Relaxed surfaces of SrPd (Cmcm)

Miller indices refer to the conventional cell with roughly a = 4.2 Å, b = 11.3 Å, c = 4.5 Å. A slab's termination, or an adsorbate's site, needn't be the most stable one. Unless it was free, the lattice is the bulk crystal's, which may come from another functional.

A (010) slab with O added as an adsorbate (OPd8Sr8), relaxed in RPBE with the first 8 atoms held:
17
Lattice="4.3389 4.6337 0 -4.3389 4.6337 0 0 0 24.4038" pbc="T T F"
Sr 0 1.158 6.458
Sr 0 5.792 6.458
Pd -2.169 3.475 7.279
Pd 2.169 3.475 7.279
Pd -2.169 5.792 8.859
Pd 2.169 5.792 8.859
Sr 0 3.475 9.663
Sr 0 8.109 9.663
Sr -2.203 5.824 12.27
Sr 2.203 5.824 12.27
Pd 0 8.124 12.945
Pd 0 3.517 13.037
Pd 0 5.783 14.524
Pd 0 1.358 14.611
Sr -2.385 3.569 15.604
Sr 2.385 3.569 15.604
O 0 0.02 16.227

A (010) slab with O added as an adsorbate (OPd8Sr8), relaxed in RPBE with the first 8 atoms held:
17
Lattice="4.3389 4.6337 0 -4.3389 4.6337 0 0 0 24.4038" pbc="T T F"
Sr 0 1.158 6.458
Sr 0 5.792 6.458
Pd -2.169 3.475 7.279
Pd 2.169 3.475 7.279
Pd -2.169 5.792 8.859
Pd 2.169 5.792 8.859
Sr 0 3.475 9.663
Sr 0 8.109 9.663
Sr -2.215 5.792 12.175
Sr 2.203 5.792 12.527
Pd 0.02 3.557 13.037
Pd 0.02 8.027 13.037
Pd 0.497 1.158 14.732
Pd -0.69 5.792 14.713
O 2.696 5.792 14.935
Sr -2.287 3.27 15.581
Sr 2.052 3.681 15.581

A (010) slab with OH added as an adsorbate (HOPd8Sr8), relaxed in RPBE with the first 8 atoms held:
18
Lattice="4.3389 4.6337 0 -4.3389 4.6337 0 0 0 24.4038" pbc="T T F"
Sr 0 1.158 6.458
Sr 0 5.792 6.458
Pd -2.169 3.475 7.279
Pd 2.169 3.475 7.279
Pd -2.169 5.792 8.859
Pd 2.169 5.792 8.859
Sr 0 3.475 9.663
Sr 0 8.109 9.663
Sr -2.169 5.792 12.254
Sr 2.169 5.792 12.254
Pd 0 8.107 13.007
Pd 0 3.475 13.096
Pd 0 1.067 14.494
Pd 0 5.881 14.496
Sr -1.929 3.473 15.649
Sr 1.929 3.473 15.649
O 0 3.459 17.159
H 0 3.414 18.127
